Relaxed crystal structures

KAl(CO3)2 (R-3), relaxed in r2SCAN:
{"group": "R-3", "cell": {"a": 4.701, "c": 17.842}, "sites": [["K", "3a", 0, 0, 0], ["Al", "3b", 0, 0, 0.5], ["C", "6c", 0, 0, 0.2261], ["O", "18f", 0.2342, -0.0652, 0.2282]]}

LiGa(CO3)2 (R-3), relaxed in r2SCAN:
{"group": "R-3", "cell": {"a": 4.577, "c": 14.826}, "sites": [["Li", "3a", 0, 0, 0], ["Ga", "3b", 0, 0, 0.5], ["C", "6c", 0, 0, 0.2436], ["O", "18f", 0.2719, -0.0165, 0.2445]]}

NaAl(CO3)2 (R-3c), relaxed in r2SCAN:
{"group": "R-3c", "cell": {"a": 4.623, "c": 31.799}, "sites": [["Na", "6a", 0, 0, 0.25], ["Al", "6b", 0, 0, 0], ["C", "12c", 0, 0, 0.1328], ["O", "36f", 0.2496, -0.0489, 0.132]]}

LiAl(CO3)2 (P-31c), relaxed in r2SCAN:
{"group": "P-31c", "cell": {"a": 4.533, "c": 9.964}, "sites": [["Li", "2c", "1/3", "2/3", 0.25], ["Al", "2b", 0, 0, 0], ["C", "4f", "2/3", "1/3", 0.1086], ["O", "12i", 0.9331, 0.3029, 0.111]]}

NaAl(CO3)2 (P-31c), relaxed in r2SCAN:
{"group": "P-31c", "cell": {"a": 4.627, "c": 10.569}, "sites": [["Na", "2c", "1/3", "2/3", 0.25], ["Al", "2b", 0, 0, 0], ["C", "4f", "2/3", "1/3", 0.1012], ["O", "12i", 0.9167, 0.2855, 0.104]]}

LiCo(CO3)2 (P-31c), no spin, relaxed in r2SCAN:
{"group": "P-31c", "cell": {"a": 4.49, "c": 9.962}, "sites": [["Li", "2c", "1/3", "2/3", 0.25], ["Co", "2b", 0, 0, 0], ["C", "4f", "2/3", "1/3", 0.1078], ["O", "12i", 0.9426, 0.3145, 0.1115]]}

LiCo(CO3)2 (P-31c), relaxed in r2SCAN:
{"group": "P-31c", "cell": {"a": 4.49, "c": 9.962}, "sites": [["Li", "2c", "1/3", "2/3", 0.25], ["Co", "2b", 0, 0, 0], ["C", "4f", "2/3", "1/3", 0.1078], ["O", "12i", 0.9426, 0.3145, 0.1115]]}
